Relaxed surfaces of Pr2GeAs (Cmcm)

Miller indices refer to the conventional cell with roughly a = 4.4 Å, b = 23.8 Å, c = 4.2 Å. A slab's termination, or an adsorbate's site, needn't be the most stable one. Unless it was free, the lattice is the bulk crystal's, which may come from another functional.

A (010) slab with Ge2Pr2 beyond the crystal's formula (2 As, 4 Ge and 6 Pr atoms), relaxed in r2SCAN:
12
Lattice="4.1743 0 0 0 4.4185 0 0 0 30.5251" pbc="T T F"
Pr 1.044 0 7.828
Ge 3.131 2.209 8.404
Ge 1.044 2.209 10.236
Pr 3.131 0 10.864
As 3.131 0 13.779
Pr 1.044 2.209 13.775
As 1.044 2.209 16.746
Pr 3.131 0 16.75
Pr 1.044 2.209 19.661
Ge 3.131 0 20.289
Ge 1.044 0 22.121
Pr 3.131 2.209 22.698

A (010) slab with As2Pr2 beyond the crystal's formula (4 As, 2 Ge and 6 Pr atoms), relaxed in r2SCAN:
12
Lattice="4.1743 0 0 0 4.4185 0 0 0 30.4213" pbc="T T F"
As 3.131 2.209 7.731
Pr 1.044 0 7.819
Pr 3.131 2.209 10.733
As 1.044 0 10.757
Pr 1.044 0 13.675
Ge 3.131 2.209 14.285
Ge 1.044 2.209 16.136
Pr 3.131 0 16.746
As 3.131 0 19.665
Pr 1.044 2.209 19.688
Pr 3.131 0 22.602
As 1.044 2.209 22.691

A (010) slab (2 As, 2 Ge and 4 Pr atoms), relaxed in r2SCAN:
8
Lattice="4.1743 0 0 0 4.4185 0 0 0 24.4734" pbc="T T F"
As 1.044 0 7.772
Pr 3.131 2.209 8.009
Pr 1.044 0 10.721
Ge 3.131 2.209 11.276
Ge 1.044 2.209 13.197
Pr 3.131 0 13.753
Pr 1.044 2.209 16.464
As 3.131 0 16.701
